Relaxed structures: P-6m2 MoP(10-10) on P42/mnm MoO2(001)

5 cells of MoP(10-10) on 2 of MoO2(001), with [2-423] along [110]; the film is strained by −2.3% and −3.8% in the plane and +2.0% along its normal. The learned potential PET-MAD placed the film on the substrate, for up to three pairs of terminations. DFT then relaxed up to 6 Å on each side of the interface, with the rest of the substrate held and the rest of the film rigid, and the same atoms of each slab alone.

The interface (43 Mo, 36 O and 25 P atoms), relaxed in r2SCAN+rVV10:
104
Lattice="4.912 4.912 0 -4.912 4.912 0 0 0 38.4" pbc="T T F"
O 1.306 1.305 6.671
O -1.305 3.607 6.663
O 3.607 3.607 6.663
O 1.306 6.217 6.671
Mo -0.002 4.91 6.916
Mo 4.91 4.91 6.916
Mo -2.457 7.364 8.023
Mo 2.455 7.364 8.023
O 1.086 3.823 8.066
O -1.088 5.999 8.071
O 3.824 5.999 8.071
O 1.086 8.735 8.066
O -1.377 3.534 9.352
O 3.535 3.535 9.352
Mo 0 4.91 9.359
O -3.534 6.287 9.353
O 1.378 6.287 9.353
Mo 0.001 9.822 9.359
Mo -2.455 7.365 10.587
Mo 2.457 7.365 10.587
O 1.057 3.852 10.765
O -1.061 5.97 10.766
O 3.851 5.97 10.766
O 1.057 8.764 10.765
Mo 0 0 12.174
O 1.382 1.382 12.174
O -1.382 3.53 12.174
O 3.53 3.53 12.174
Mo 0 4.912 12.174
O 1.382 6.294 12.174
O -1.082 1.084 13.483
O 1.098 3.829 13.472
O -3.818 3.858 13.491
O -1.095 5.989 13.461
Mo -2.461 2.466 13.566
Mo -2.454 7.363 13.588
Mo -0.013 4.904 14.712
Mo 0 0.033 14.778
O -1.352 3.537 14.841
O 1.348 6.314 14.831
O -1.332 8.418 14.829
O 1.352 1.381 14.858
O -1.053 5.902 16.149
Mo -2.364 7.309 16.089
Mo 2.436 7.367 16.082
O -3.779 3.95 16.237
O 1.035 3.883 16.188
O 3.802 5.984 16.185
O -1.35 8.414 17.309
O 1.382 6.448 17.439
Mo 4.795 4.803 17.478
O 1.341 1.556 17.712
O -1.401 3.26 17.754
Mo 0.48 4.92 17.804
P 1.296 1.708 19.339
P -1.633 2.79 19.288
P 2.204 4.584 19.393
P -0.874 5.684 19.53
P 0.295 8.549 19.496
Mo -0.736 0.752 20.381
Mo 0.244 3.677 20.527
Mo 1.22 6.569 20.503
Mo -2.727 4.64 20.582
Mo -1.74 7.609 20.595
P 2.698 6.121 22.333
P 1.697 3.154 22.405
P -1.229 4.139 22.394
P -4.214 5.148 22.375
P -0.229 7.092 22.397
Mo -0.265 2.182 23.373
Mo 3.671 4.149 23.364
Mo 0.734 5.131 23.367
Mo -2.223 6.108 23.373
Mo 1.715 8.086 23.374
P 1.217 1.693 25.243
P -1.73 2.675 25.243
P 2.2 4.64 25.243
P -0.747 5.623 25.243
P 0.235 8.57 25.243
Mo 0.235 3.658 26.22
Mo -2.712 4.641 26.22
Mo 4.164 5.623 26.22
Mo 1.217 6.605 26.22
Mo -1.73 7.588 26.22
P 1.707 3.168 28.093
P -1.24 4.15 28.093
P -4.188 5.132 28.093
P 2.689 6.115 28.093
P -0.258 7.097 28.093
Mo -0.257 2.184 29.067
Mo 3.672 4.149 29.067
Mo 0.725 5.131 29.067
Mo -2.222 6.114 29.067
Mo 1.707 8.079 29.067
P 1.216 1.691 30.97
P -1.732 2.673 30.97
P 2.198 4.638 30.97
P -0.749 5.62 30.97
P 0.233 8.567 30.97
Mo 0.233 3.656 31.758
Mo -2.714 4.638 31.758
Mo 4.163 5.621 31.758
Mo 1.216 6.603 31.758
Mo -1.732 7.585 31.758

The strained slab of P-6m2 MoP(10-10) alone (25 Mo and 25 P atoms), relaxed in r2SCAN+rVV10:
50
Lattice="4.912 4.912 0 -4.912 4.912 0 0 0 25.6" pbc="T T F"
P 1.223 1.772 6.584
P -1.724 2.754 6.584
P 2.206 4.719 6.584
P -0.741 5.701 6.584
P 0.241 8.648 6.584
Mo -0.742 0.789 7.71
Mo 0.241 3.736 7.71
Mo -2.706 4.719 7.71
Mo 1.223 6.684 7.71
Mo -1.724 7.666 7.71
P 1.714 3.245 9.533
P -1.233 4.228 9.533
P -4.18 5.21 9.533
P 2.697 6.192 9.533
P -0.25 7.175 9.533
Mo -0.25 2.263 10.514
Mo -3.198 3.245 10.514
Mo 3.679 4.228 10.514
Mo 0.732 5.21 10.514
Mo -2.215 6.192 10.514
P 1.223 1.772 12.388
P -1.724 2.754 12.388
P 2.206 4.719 12.388
P -0.741 5.701 12.388
P 0.241 8.649 12.388
Mo -0.742 0.79 13.364
Mo 0.241 3.737 13.364
Mo -2.707 4.719 13.364
Mo 1.223 6.684 13.364
Mo -1.724 7.667 13.364
P 1.713 3.246 15.237
P -1.234 4.229 15.237
P -4.182 5.211 15.237
P 2.695 6.194 15.237
P -0.252 7.176 15.237
Mo -0.251 2.263 16.212
Mo -3.199 3.245 16.212
Mo 3.678 4.228 16.212
Mo 0.731 5.21 16.212
Mo -2.216 6.192 16.212
P 1.222 1.769 18.115
P -1.726 2.752 18.115
P 2.204 4.716 18.115
P -0.743 5.699 18.115
P 0.239 8.646 18.115
Mo -0.743 0.787 18.903
Mo 0.239 3.735 18.903
Mo -2.708 4.717 18.903
Mo 1.222 6.682 18.903
Mo -1.726 7.664 18.903
